Relaxed structures from a DFT study of W on Ta's site at the 1/2⟨111⟩ screw dislocation in Ta (Im-3m)

They can include metastable forms and reference structures, such as a clean host or a free molecule. Learned potentials proposed many of the starting structures, and made any amorphous part.

The defect in the dipole's cell (Ta404W), relaxed in PBEsol with the first 222 atoms held:
405
Lattice="20.1175 -20.9409 1.3583 20.1175 20.9409 -1.3583 0 0 8.5265" pbc="T T T"
Ta 20.804 17.443 -1.094
Ta 27.516 10.471 -0.531
Ta 15.443 8.143 -0.408
Ta 23.479 8.151 -0.363
Ta 15.443 12.799 -0.393
Ta 23.48 12.792 -0.355
Ta 19.458 5.823 -0.274
Ta 19.456 10.471 -0.34
Ta 23.482 3.508 -0.218
Ta 19.46 15.12 -0.248
Ta 19.476 1.164 -0.065
Ta 19.476 19.778 -0.01
Ta 10.098 3.543 0.249
Ta 4.705 -1.177 0.336
Ta 30.21 1.193 0.26
Ta 30.211 5.833 0.265
Ta 36.921 -1.159 0.41
Ta 11.452 -3.509 0.509
Ta 14.115 5.815 0.529
Ta 26.17 8.152 0.489
Ta 14.104 10.471 0.475
Ta 26.17 12.791 0.496
Ta 26.166 3.521 0.641
Ta 18.118 8.146 0.607
Ta 22.138 10.472 0.596
Ta 18.118 12.797 0.62
Ta 8.746 1.156 0.714
Ta 32.955 1.214 0.72
Ta 22.137 5.828 0.661
Ta 22.138 15.115 0.682
Ta 31.557 -5.825 0.795
Ta 18.129 3.491 0.756
Ta 18.13 17.451 0.797
Ta 7.401 -5.836 0.891
Ta 14.124 1.143 0.868
Ta 22.152 1.173 0.875
Ta 3.366 -3.504 1.169
Ta 35.57 -3.484 1.158
Ta 7.351 -1.213 1.179
Ta 31.56 -1.156 1.185
Ta 28.863 8.154 1.301
Ta 28.854 3.51 1.389
Ta 12.771 8.145 1.365
Ta 12.771 12.797 1.38
Ta 12.771 3.489 1.484
Ta 24.823 5.833 1.543
Ta 16.779 10.472 1.513
Ta 24.824 10.471 1.48
Ta 10.095 -5.832 1.634
Ta 30.208 -3.543 1.65
Ta 10.096 -1.192 1.639
Ta 16.785 5.818 1.579
Ta 20.797 8.15 1.568
Ta 20.796 12.794 1.581
Ta 16.786 15.125 1.607
Ta 24.825 15.109 1.56
Ta 20.803 3.499 1.711
Ta 20.804 17.443 1.748
Ta 16.803 1.158 1.829
Ta 24.821 1.179 1.782
Ta 34.231 -5.815 1.916
Ta 6.049 -3.521 2.023
Ta 31.567 3.509 1.977
Ta 12.84 -1.213 2.105
Ta 28.862 -1.151 2.151
Ta 11.442 5.825 2.249
Ta 2.035 -1.172 2.281
Ta 34.24 -1.143 2.297
Ta 27.516 10.471 2.311
Ta 27.517 5.838 2.362
Ta 15.443 8.143 2.435
Ta 15.443 12.799 2.449
Ta 23.479 8.151 2.48
Ta 19.456 10.471 2.502
Ta 23.48 12.792 2.488
Ta 11.444 1.152 2.59
Ta 27.466 1.213 2.636
Ta 15.453 3.483 2.594
Ta 23.482 3.508 2.624
Ta 19.458 5.823 2.568
Ta 19.46 15.12 2.594
Ta 8.746 -8.153 2.663
Ta 8.739 -3.509 2.764
Ta 19.476 1.164 2.777
Ta 19.476 19.778 2.833
Ta 32.885 -3.49 2.888
Ta 30.21 1.193 3.102
Ta 10.098 3.543 3.091
Ta 30.211 5.833 3.107
Ta 4.705 -1.177 3.178
Ta 36.921 -1.159 3.252
Ta 26.17 8.152 3.331
Ta 14.104 10.471 3.317
Ta 26.17 12.791 3.339
Ta 11.452 -3.509 3.352
Ta 14.115 5.815 3.371
Ta 18.118 8.146 3.449
Ta 22.138 10.472 3.438
Ta 26.166 3.521 3.483
Ta 22.137 5.828 3.503
Ta 18.118 12.796 3.462
Ta 22.138 15.115 3.524
Ta 31.557 -5.825 3.637
Ta 8.746 1.156 3.556
Ta 32.955 1.214 3.562
Ta 18.129 3.491 3.598
Ta 18.13 17.451 3.639
Ta 7.401 -5.836 3.733
Ta 14.124 1.143 3.71
Ta 22.152 1.173 3.717
Ta 3.366 -3.504 4.011
Ta 35.569 -3.484 4
Ta 7.351 -1.213 4.021
Ta 31.56 -1.156 4.027
Ta 28.863 8.154 4.143
Ta 28.854 3.51 4.232
Ta 12.771 8.145 4.207
Ta 12.771 12.797 4.222
Ta 12.771 3.489 4.326
Ta 24.824 10.471 4.322
Ta 16.785 5.818 4.422
Ta 24.823 5.833 4.386
Ta 20.797 8.15 4.41
Ta 16.779 10.472 4.355
Ta 20.796 12.794 4.423
Ta 16.786 15.125 4.449
Ta 24.825 15.109 4.402
Ta 10.095 -5.832 4.476
Ta 30.208 -3.543 4.492
Ta 10.096 -1.192 4.481
Ta 24.821 1.179 4.624
Ta 20.803 3.499 4.553
Ta 20.804 17.443 4.59
Ta 16.803 1.158 4.671
Ta 34.231 -5.815 4.759
Ta 31.567 3.509 4.819
Ta 6.049 -3.521 4.865
Ta 12.84 -1.213 4.947
Ta 28.862 -1.152 4.993
Ta 2.035 -1.172 5.123
Ta 34.24 -1.143 5.139
Ta 11.441 5.825 5.091
Ta 27.517 5.837 5.204
Ta 27.516 10.471 5.153
Ta 15.443 8.143 5.277
Ta 23.479 8.151 5.322
Ta 19.456 10.471 5.344
Ta 15.443 12.799 5.292
Ta 23.48 12.792 5.33
Ta 11.444 1.152 5.432
Ta 15.453 3.483 5.436
Ta 19.458 5.823 5.41
Ta 19.46 15.12 5.436
Ta 8.746 -8.153 5.505
Ta 27.466 1.213 5.478
Ta 23.482 3.508 5.466
Ta 8.739 -3.509 5.606
Ta 19.476 1.164 5.619
Ta 32.885 -3.489 5.73
Ta 19.476 19.778 5.675
Ta 30.21 1.193 5.944
Ta 10.098 3.543 5.934
Ta 30.211 5.833 5.949
Ta 4.705 -1.177 6.02
Ta 36.921 -1.159 6.094
Ta 11.452 -3.509 6.194
Ta 14.115 5.815 6.213
Ta 26.17 8.152 6.173
Ta 14.104 10.471 6.159
Ta 26.17 12.791 6.181
Ta 26.166 3.521 6.325
Ta 22.137 5.828 6.345
Ta 18.118 8.146 6.291
Ta 22.138 10.472 6.28
Ta 18.118 12.796 6.304
Ta 8.746 1.156 6.398
Ta 32.955 1.214 6.405
Ta 18.129 3.491 6.441
Ta 22.138 15.115 6.365
Ta 31.557 -5.825 6.479
Ta 18.13 17.451 6.481
Ta 7.401 -5.836 6.575
Ta 14.124 1.143 6.553
Ta 22.152 1.173 6.559
Ta 35.569 -3.484 6.842
Ta 3.366 -3.504 6.854
Ta 7.351 -1.213 6.863
Ta 31.56 -1.156 6.869
Ta 12.771 8.145 7.049
Ta 28.863 8.154 6.985
Ta 28.854 3.51 7.073
Ta 12.771 12.797 7.063
Ta 12.771 3.489 7.168
Ta 24.823 5.833 7.227
Ta 16.779 10.472 7.197
Ta 24.824 10.471 7.163
Ta 24.825 15.109 7.244
Ta 10.095 -5.832 7.318
Ta 30.208 -3.543 7.334
Ta 10.096 -1.192 7.323
Ta 16.785 5.818 7.263
Ta 20.797 8.15 7.252
Ta 20.796 12.794 7.264
Ta 16.786 15.125 7.291
Ta 20.803 3.499 7.395
Ta 16.803 1.158 7.513
Ta 24.821 1.179 7.466
Ta 34.231 -5.815 7.6
Ta 6.049 -3.521 7.707
Ta 31.567 3.509 7.661
Ta 12.839 -1.213 7.789
Ta 28.862 -1.152 7.835
Ta 11.442 5.825 7.933
Ta 2.035 -1.172 7.965
Ta 34.24 -1.143 7.981
Ta 27.517 5.838 8.046
Ta 8.746 -8.153 8.347
Ta 11.444 1.152 8.274
Ta 27.466 1.213 8.32
Ta 15.453 3.483 8.277
Ta 8.739 -3.509 8.448
Ta 32.885 -3.489 8.572
Ta 11.429 10.471 -0.602
Ta 34.257 3.522 -0.124
Ta 6.074 5.816 -0.015
Ta 15.485 -1.18 0.116
Ta 10.094 8.146 0.263
Ta 27.535 -3.489 0.415
Ta 27.534 -8.144 0.532
Ta 11.442 -8.153 0.599
Ta 4.735 3.488 0.742
Ta 18.154 -1.172 1.024
Ta 26.181 -1.143 1.031
Ta 32.906 5.838 1.008
Ta 22.176 -3.491 1.144
Ta 8.748 5.826 1.104
Ta 18.168 -15.111 1.215
Ta 18.17 -5.83 1.235
Ta 22.184 -12.789 1.285
Ta 18.174 -10.471 1.308
Ta 22.185 -8.151 1.298
Ta 14.141 -3.521 1.258
Ta 14.136 -12.789 1.405
Ta 26.2 -10.47 1.42
Ta 14.136 -8.152 1.413
Ta 26.191 -5.815 1.372
Ta 3.385 1.161 1.489
Ta 10.096 -10.47 1.629
Ta 30.211 -8.145 1.635
Ta 35.602 1.179 1.562
Ta 20.829 -19.775 1.909
Ta 7.421 3.491 1.853
Ta 20.829 -1.165 1.965
Ta 16.822 -17.436 2.086
Ta 20.847 -15.115 2.146
Ta 16.824 -3.507 2.115
Ta 24.852 -3.485 2.148
Ta 31.561 8.155 2.078
Ta 20.848 -5.826 2.172
Ta 11.43 10.471 2.241
Ta 16.827 -12.787 2.253
Ta 24.859 -12.798 2.291
Ta 20.85 -10.47 2.274
Ta 16.828 -8.154 2.261
Ta 24.858 -8.143 2.306
Ta 12.792 -10.47 2.431
Ta 12.79 -5.837 2.38
Ta 6.065 1.144 2.444
Ta 28.876 -10.47 2.498
Ta 28.863 -5.825 2.493
Ta 38.272 1.174 2.46
Ta 34.258 3.523 2.718
Ta 6.072 5.818 2.825
Ta 23.502 -1.158 2.913
Ta 19.501 -17.437 2.993
Ta 19.503 -3.503 3.029
Ta 15.485 -1.18 2.959
Ta 23.515 -15.116 3.141
Ta 19.505 -12.801 3.15
Ta 10.093 8.146 3.105
Ta 15.485 -15.106 3.18
Ta 23.537 -10.47 3.215
Ta 19.504 -8.141 3.162
Ta 15.486 -5.835 3.197
Ta 23.516 -5.825 3.167
Ta 15.49 -10.47 3.267
Ta 27.534 -3.489 3.257
Ta 27.531 -12.794 3.361
Ta 11.444 -8.154 3.441
Ta 27.53 -8.146 3.375
Ta 4.735 3.488 3.584
Ta 32.906 5.838 3.85
Ta 22.175 -17.446 3.945
Ta 18.155 -1.174 3.866
Ta 26.182 -1.143 3.873
Ta 8.748 5.827 3.945
Ta 22.177 -3.494 3.986
Ta 18.169 -15.111 4.06
Ta 22.168 -12.758 4.135
Ta 22.168 -8.183 4.148
Ta 18.17 -5.83 4.08
Ta 14.142 -3.522 4.1
Ta 14.139 -12.788 4.245
Ta 18.21 -10.471 4.159
Ta 26.188 -5.817 4.212
Ta 26.199 -10.47 4.266
Ta 14.139 -8.152 4.253
Ta 3.384 1.161 4.331
Ta 35.601 1.178 4.404
Ta 10.095 -10.47 4.471
Ta 30.21 -8.145 4.478
Ta 7.42 3.492 4.695
Ta 20.83 -19.775 4.751
Ta 20.83 -1.166 4.806
Ta 16.824 -17.433 4.929
Ta 31.561 8.154 4.92
Ta 20.846 -15.109 4.989
Ta 20.847 -5.831 5.015
Ta 16.826 -3.51 4.959
Ta 24.852 -3.485 4.99
Ta 16.833 -12.787 5.096
Ta 24.856 -12.794 5.134
W 20.848 -10.47 5.082
Ta 16.834 -8.155 5.104
Ta 24.855 -8.148 5.149
Ta 11.43 10.471 5.083
Ta 12.79 -5.838 5.221
Ta 12.792 -10.47 5.273
Ta 28.872 -10.47 5.341
Ta 28.863 -5.825 5.334
Ta 6.065 1.144 5.286
Ta 38.272 1.174 5.302
Ta 34.259 3.522 5.56
Ta 6.071 5.818 5.668
Ta 19.502 -17.437 5.835
Ta 15.485 -1.179 5.801
Ta 23.502 -1.159 5.754
Ta 19.503 -3.503 5.872
Ta 10.094 8.147 5.947
Ta 15.484 -15.106 6.023
Ta 23.518 -15.121 5.977
Ta 19.531 -12.756 5.99
Ta 19.53 -8.186 6.002
Ta 15.486 -5.835 6.039
Ta 23.519 -5.821 6.004
Ta 15.484 -10.47 6.104
Ta 23.484 -10.471 6.054
Ta 27.534 -3.49 6.099
Ta 27.531 -12.795 6.203
Ta 27.531 -8.146 6.218
Ta 11.444 -8.153 6.283
Ta 4.737 3.485 6.427
Ta 18.154 -1.174 6.708
Ta 26.182 -1.143 6.715
Ta 32.906 5.838 6.692
Ta 22.175 -17.446 6.787
Ta 22.176 -3.494 6.828
Ta 8.748 5.827 6.787
Ta 18.171 -15.106 6.896
Ta 18.173 -5.835 6.917
Ta 14.142 -3.521 6.942
Ta 22.193 -12.804 6.975
Ta 18.157 -10.471 6.999
Ta 22.193 -8.137 6.986
Ta 14.139 -12.788 7.088
Ta 26.192 -10.47 7.102
Ta 14.138 -8.153 7.096
Ta 26.187 -5.817 7.055
Ta 3.385 1.16 7.173
Ta 35.602 1.179 7.246
Ta 10.095 -10.47 7.313
Ta 30.211 -8.146 7.32
Ta 7.421 3.491 7.537
Ta 20.829 -19.776 7.592
Ta 20.829 -1.165 7.648
Ta 16.824 -17.433 7.771
Ta 20.843 -15.115 7.832
Ta 16.825 -3.51 7.8
Ta 24.853 -3.482 7.833
Ta 31.56 8.154 7.763
Ta 16.829 -12.791 7.939
Ta 20.847 -10.471 7.89
Ta 16.83 -8.151 7.947
Ta 20.845 -5.826 7.858
Ta 24.86 -12.796 7.976
Ta 24.86 -8.146 7.991
Ta 12.788 -10.47 8.117
Ta 12.79 -5.838 8.063
Ta 6.065 1.144 8.129
Ta 38.271 1.172 8.144
Ta 28.872 -10.47 8.183
Ta 28.863 -5.826 8.176
Ta 23.502 -1.158 8.597
Ta 19.501 -17.441 8.676
Ta 19.502 -3.5 8.712
Ta 23.519 -15.123 8.822
Ta 19.512 -12.787 8.841
Ta 23.519 -5.819 8.849
Ta 15.482 -15.108 8.863
Ta 15.484 -10.47 8.949
Ta 23.52 -10.471 8.906
Ta 19.512 -8.155 8.853
Ta 15.483 -5.833 8.88
Ta 27.534 -12.797 9.044
Ta 22.175 -17.45 9.63

The defect in the perfect supercell (Ta215W), relaxed in PBEsol with the first 36 atoms held:
216
Lattice="21.4369 0 -0.9474 12.0583 20.8855 0 0 0 8.5265" pbc="T T T"
Ta 8.039 9.283 0
Ta 12.058 11.603 0
Ta 24.117 13.924 0
Ta 20.097 16.244 0
Ta 10.719 9.283 0.947
Ta 6.699 11.603 0.947
Ta 18.757 13.924 0.947
Ta 22.777 16.244 0.947
Ta 9.379 6.962 1.895
Ta 9.379 11.603 1.895
Ta 21.437 13.924 1.895
Ta 21.437 18.565 1.895
Ta 8.039 9.283 2.842
Ta 12.058 11.603 2.842
Ta 24.117 13.924 2.842
Ta 20.097 16.244 2.842
Ta 10.719 9.283 3.79
Ta 6.699 11.603 3.79
Ta 18.757 13.924 3.79
Ta 22.777 16.244 3.79
Ta 9.379 6.962 4.737
Ta 9.379 11.603 4.737
Ta 21.437 13.924 4.737
Ta 21.437 18.565 4.737
Ta 8.039 9.283 5.684
Ta 12.058 11.603 5.684
Ta 24.117 13.924 5.684
Ta 20.097 16.244 5.684
Ta 10.719 9.283 6.632
Ta 6.699 11.603 6.632
Ta 18.757 13.924 6.632
Ta 22.777 16.244 6.632
Ta 9.379 6.962 7.579
Ta 9.379 11.603 7.579
Ta 21.437 13.924 7.579
Ta 21.437 18.565 7.579
Ta 21.417 0.035 -0.935
Ta 8.038 0 0
Ta 16.086 0.004 0
Ta 4.016 2.321 -0.001
Ta 12.061 2.321 0
W 20.097 2.32 0
Ta 8.038 4.642 0
Ta 16.086 4.637 0
Ta 24.108 4.637 -0.001
Ta 4.017 6.96 0
Ta 12.06 6.961 0
Ta 20.098 6.953 0
Ta 16.079 9.28 -0.001
Ta 24.115 9.28 0.001
Ta 20.098 11.601 0
Ta 8.04 13.925 0
Ta 16.077 13.924 0
Ta 12.058 16.248 0
Ta 28.138 16.247 -0.001
Ta 16.075 18.567 0
Ta 24.118 18.566 0
Ta 32.156 18.575 0
Ta 2.672 0.004 0.947
Ta 10.72 0 0.947
Ta 18.778 0.036 0.933
Ta 6.697 2.321 0.947
Ta 14.742 2.321 0.947
Ta 22.737 2.321 0.935
Ta 10.72 4.641 0.947
Ta 18.779 4.606 0.934
Ta 6.698 6.961 0.947
Ta 14.741 6.96 0.947
Ta 22.775 6.959 0.947
Ta 18.758 9.279 0.947
Ta 14.738 11.603 0.947
Ta 22.776 11.602 0.948
Ta 10.718 13.926 0.947
Ta 26.797 13.924 0.947
Ta 14.737 16.247 0.948
Ta 18.756 18.566 0.947
Ta 26.799 18.567 0.946
Ta 5.356 0.002 1.894
Ta 13.401 0.002 1.895
Ta 9.379 2.321 1.895
Ta 17.407 2.32 1.906
Ta 5.356 4.639 1.894
Ta 13.402 4.639 1.895
Ta 21.442 4.649 1.904
Ta 17.422 6.955 1.889
Ta 25.453 6.96 1.895
Ta 5.358 9.281 1.895
Ta 13.399 9.281 1.894
Ta 21.437 9.279 1.895
Ta 17.418 11.602 1.895
Ta 25.456 11.602 1.895
Ta 13.397 13.925 1.895
Ta 9.379 16.248 1.894
Ta 17.416 16.246 1.895
Ta 25.458 16.245 1.894
Ta 13.396 18.568 1.894
Ta 29.48 18.573 1.888
Ta 8.038 0.001 2.842
Ta 16.081 0 2.842
Ta 4.011 2.321 2.837
Ta 12.058 2.321 2.844
Ta 20.097 2.321 2.809
Ta 8.038 4.641 2.841
Ta 16.082 4.641 2.842
Ta 12.06 6.961 2.841
Ta 20.096 6.959 2.842
Ta 16.079 9.28 2.841
Ta 24.117 9.283 2.844
Ta 20.097 11.602 2.841
Ta 8.039 13.925 2.842
Ta 16.077 13.924 2.842
Ta 12.058 16.249 2.842
Ta 28.138 16.247 2.841
Ta 16.075 18.567 2.843
Ta 24.118 18.566 2.841
Ta 32.154 18.569 2.843
Ta 12.063 20.877 2.853
Ta 2.678 0.004 3.789
Ta 10.718 0 3.789
Ta 18.761 0.006 3.784
Ta 6.696 2.321 3.788
Ta 14.739 2.32 3.792
Ta 22.77 2.321 3.784
Ta 2.678 4.638 3.79
Ta 10.719 4.641 3.789
Ta 18.761 4.636 3.783
Ta 6.698 6.961 3.789
Ta 14.739 6.962 3.788
Ta 22.776 6.96 3.793
Ta 18.758 9.282 3.787
Ta 14.738 11.602 3.789
Ta 22.777 11.603 3.79
Ta 10.718 13.925 3.789
Ta 26.797 13.925 3.789
Ta 14.738 16.244 3.791
Ta 18.757 18.566 3.789
Ta 26.797 18.565 3.787
Ta 5.359 0 4.736
Ta 13.398 0 4.738
Ta 21.434 0.006 4.742
Ta 9.379 2.321 4.737
Ta 17.424 2.321 4.742
Ta 5.359 4.642 4.736
Ta 13.399 4.641 4.738
Ta 21.434 4.635 4.742
Ta 17.419 6.961 4.734
Ta 5.359 9.282 4.737
Ta 13.398 9.282 4.737
Ta 21.438 9.281 4.739
Ta 17.418 11.603 4.736
Ta 25.456 11.602 4.737
Ta 13.398 13.924 4.737
Ta 9.378 16.245 4.735
Ta 17.417 16.245 4.737
Ta 25.457 16.245 4.737
Ta 13.397 18.566 4.739
Ta 29.478 18.567 4.733
Ta 8.039 0 5.684
Ta 16.08 0.003 5.684
Ta 4.018 2.321 5.681
Ta 12.062 2.32 5.685
Ta 20.097 2.321 5.717
Ta 8.039 4.641 5.684
Ta 16.08 4.638 5.684
Ta 24.112 4.641 5.684
Ta 4.019 6.961 5.686
Ta 12.059 6.961 5.685
Ta 20.099 6.959 5.683
Ta 16.078 9.283 5.682
Ta 24.115 9.28 5.685
Ta 20.098 11.602 5.685
Ta 8.039 13.924 5.684
Ta 16.077 13.925 5.685
Ta 12.058 16.245 5.686
Ta 28.136 16.244 5.682
Ta 16.077 18.565 5.686
Ta 24.118 18.566 5.685
Ta 2.676 0.001 6.631
Ta 10.719 0.001 6.632
Ta 6.7 2.321 6.63
Ta 14.747 2.321 6.636
Ta 10.72 4.641 6.632
Ta 18.753 4.65 6.62
Ta 6.698 6.961 6.632
Ta 14.741 6.96 6.631
Ta 22.773 6.955 6.637
Ta 18.758 9.278 6.631
Ta 14.738 11.603 6.632
Ta 22.777 11.602 6.632
Ta 10.718 13.925 6.632
Ta 26.797 13.924 6.631
Ta 14.736 16.247 6.632
Ta 30.816 16.248 6.631
Ta 10.72 18.569 6.631
Ta 18.756 18.566 6.632
Ta 26.8 18.567 6.631
Ta 30.811 20.878 6.621
Ta 5.356 0.002 7.578
Ta 13.402 0.002 7.579
Ta 1.35 2.321 7.567
Ta 9.379 2.321 7.579
Ta 17.457 2.321 7.59
Ta 5.356 4.639 7.579
Ta 13.402 4.639 7.579
Ta 21.415 4.604 7.593
Ta 17.42 6.959 7.579
Ta 5.358 9.282 7.58
Ta 13.399 9.281 7.579
Ta 21.437 9.279 7.579
Ta 17.418 11.602 7.579
Ta 25.456 11.603 7.579
Ta 13.397 13.925 7.579
Ta 17.416 16.245 7.58
Ta 25.458 16.246 7.579
Ta 13.393 18.573 7.584
Ta 29.478 18.568 7.579
